Relaxed structures from a DFT study of HfCl4 adsorbed on bare zinc-blende ZnS(110)

They can include metastable forms and reference structures, such as a clean host or a free molecule. Learned potentials proposed many of the starting structures, and made any amorphous part.

A slab (Cl4HfS30Zn30), relaxed in r2SCAN+rVV10 with the first 24 atoms held:
65
Lattice="11.3905 0 0 0 10.7391 0 0 0 29" pbc="T T F"
S 1.899 3.935 5
S 5.695 3.935 5.001
S 9.492 3.935 5
S 1.899 9.304 5
S 5.695 9.304 5.001
S 9.492 9.304 5
Zn 0 5.002 5.55
Zn 3.797 5.002 5.551
Zn 7.594 5.002 5.551
Zn 0 10.371 5.551
Zn 3.797 10.371 5.551
Zn 7.594 10.371 5.551
S 0 1.351 7.039
S 3.797 1.351 7.039
S 7.594 1.351 7.039
Zn 1.899 2.704 6.959
Zn 5.695 2.704 6.959
Zn 9.492 2.704 6.959
S 0 6.721 7.039
S 3.797 6.72 7.039
S 7.594 6.72 7.039
Zn 1.899 8.074 6.959
Zn 5.695 8.073 6.959
Zn 9.492 8.074 6.959
Zn 7.598 0.023 8.945
Zn 11.379 0.008 8.925
S 1.904 3.995 8.932
S 5.695 3.994 8.936
S 9.478 4.001 8.919
Zn 11.381 5.334 8.919
Zn 3.804 5.351 8.934
Zn 7.586 5.366 8.934
S 1.906 9.403 8.904
S 5.701 9.39 8.921
S 9.49 9.38 8.938
Zn 3.818 0.03 8.977
Zn 1.877 7.935 10.7
S 0.008 1.409 10.791
S 7.609 1.396 10.828
S 3.807 6.695 10.832
S 7.585 6.714 10.823
S 11.359 6.678 10.794
S 3.806 1.346 10.903
Zn 5.686 2.738 10.939
Zn 1.937 2.756 10.941
Zn 9.506 2.782 10.933
Zn 5.686 8.079 10.866
Zn 9.485 8.051 10.891
Zn 11.203 10.454 12.225
Zn 7.58 10.405 12.279
Zn 7.618 5.022 12.355
Zn 3.807 5.091 12.489
Zn 0.059 5.179 12.556
S 1.823 9.371 12.568
Zn 3.886 10.526 12.589
S 5.739 9.268 12.825
S 1.921 3.935 12.892
S 5.718 3.958 12.893
S 9.532 3.987 12.887
S 9.446 9.293 12.867
Cl 0.304 6.913 14.416
Cl 3.857 6.813 14.752
Hf 2.157 8.401 14.895
Cl 3.384 10.55 15.073
Cl 1.391 8.719 17.055

A slab (Cl4HfS30Zn30), relaxed in r2SCAN+rVV10 with the first 24 atoms held:
65
Lattice="11.3905 0 0 0 10.7391 0 0 0 29" pbc="T T F"
S 1.899 3.935 5
S 5.695 3.935 5.001
S 9.492 3.935 5
S 1.899 9.304 5
S 5.695 9.304 5.001
S 9.492 9.304 5
Zn 0 5.002 5.55
Zn 3.797 5.002 5.551
Zn 7.594 5.002 5.551
Zn 0 10.371 5.551
Zn 3.797 10.371 5.551
Zn 7.594 10.371 5.551
S 0 1.351 7.039
S 3.797 1.351 7.039
S 7.594 1.351 7.039
Zn 1.899 2.704 6.959
Zn 5.695 2.704 6.959
Zn 9.492 2.704 6.959
S 0 6.721 7.039
S 3.797 6.72 7.039
S 7.594 6.72 7.039
Zn 1.899 8.074 6.959
Zn 5.695 8.073 6.959
Zn 9.492 8.074 6.959
S 1.893 4.021 8.921
S 5.688 4.033 8.904
S 9.495 4.011 8.939
Zn 7.605 5.377 8.926
Zn 11.386 5.392 8.945
S 1.899 9.364 8.936
S 5.69 9.365 8.932
S 9.506 9.371 8.919
Zn 0.007 10.736 8.934
Zn 3.79 10.721 8.934
Zn 7.604 10.704 8.919
Zn 3.776 5.4 8.977
Zn 5.717 2.566 10.7
S 0.009 1.344 10.823
S 3.787 1.325 10.832
S 7.625 1.308 10.795
S 7.585 6.779 10.791
S 11.375 6.766 10.828
Zn 1.908 2.709 10.866
Zn 9.5 2.681 10.891
S 3.787 6.716 10.903
Zn 1.908 8.107 10.939
Zn 5.657 8.126 10.94
Zn 9.478 8.152 10.933
Zn 7.781 5.085 12.226
Zn 0.013 5.036 12.279
Zn 11.366 10.391 12.355
Zn 3.786 10.461 12.49
S 5.771 4.002 12.568
Zn 3.708 5.157 12.589
Zn 7.534 10.548 12.556
S 1.855 3.899 12.825
S 9.538 3.923 12.868
S 1.875 9.327 12.893
S 5.673 9.305 12.892
S 9.452 9.356 12.887
Cl 7.288 1.543 14.416
Cl 3.734 1.442 14.751
Hf 5.435 3.031 14.894
Cl 4.21 5.18 15.072
Cl 6.199 3.348 17.055

A slab (Cl4HfS30Zn30), relaxed in r2SCAN+rVV10 with the first 24 atoms held:
65
Lattice="11.3905 0 0 0 10.7391 0 0 0 29" pbc="T T F"
S 1.899 3.935 5
S 5.695 3.935 5.001
S 9.492 3.935 5
S 1.899 9.304 5
S 5.695 9.304 5.001
S 9.492 9.304 5
Zn 0 5.002 5.55
Zn 3.797 5.002 5.551
Zn 7.594 5.002 5.551
Zn 0 10.371 5.551
Zn 3.797 10.371 5.551
Zn 7.594 10.371 5.551
S 0 1.351 7.039
S 3.797 1.351 7.039
S 7.594 1.351 7.039
Zn 1.899 2.704 6.959
Zn 5.695 2.704 6.959
Zn 9.492 2.704 6.959
S 0 6.721 7.039
S 3.797 6.72 7.039
S 7.594 6.72 7.039
Zn 1.899 8.074 6.959
Zn 5.695 8.073 6.959
Zn 9.492 8.074 6.959
S 1.893 4.021 8.921
S 5.688 4.034 8.904
S 9.495 4.011 8.939
Zn 7.606 5.377 8.926
Zn 11.387 5.392 8.945
S 1.899 9.363 8.937
S 5.691 9.364 8.932
S 9.507 9.371 8.919
Zn 0.008 10.736 8.934
Zn 3.791 10.721 8.934
Zn 7.604 10.703 8.919
Zn 3.777 5.399 8.977
Zn 5.719 2.565 10.699
S 0.01 1.344 10.823
S 3.788 1.325 10.832
S 7.626 1.308 10.794
S 7.587 6.779 10.791
S 11.377 6.766 10.829
Zn 1.909 2.709 10.866
Zn 9.501 2.681 10.891
S 3.788 6.716 10.903
Zn 1.909 8.108 10.94
Zn 5.658 8.126 10.941
Zn 9.479 8.152 10.933
Zn 7.784 5.085 12.225
Zn 0.016 5.036 12.28
Zn 11.367 10.392 12.355
Zn 3.788 10.46 12.489
S 5.773 4.002 12.567
Zn 3.709 5.156 12.589
Zn 7.536 10.55 12.557
S 1.857 3.898 12.825
S 9.54 3.924 12.868
S 1.877 9.328 12.893
S 5.674 9.305 12.892
S 9.453 9.356 12.887
Cl 7.294 1.544 14.414
Cl 3.745 1.446 14.759
Hf 5.444 3.036 14.894
Cl 4.213 5.183 15.071
Cl 6.223 3.365 17.047
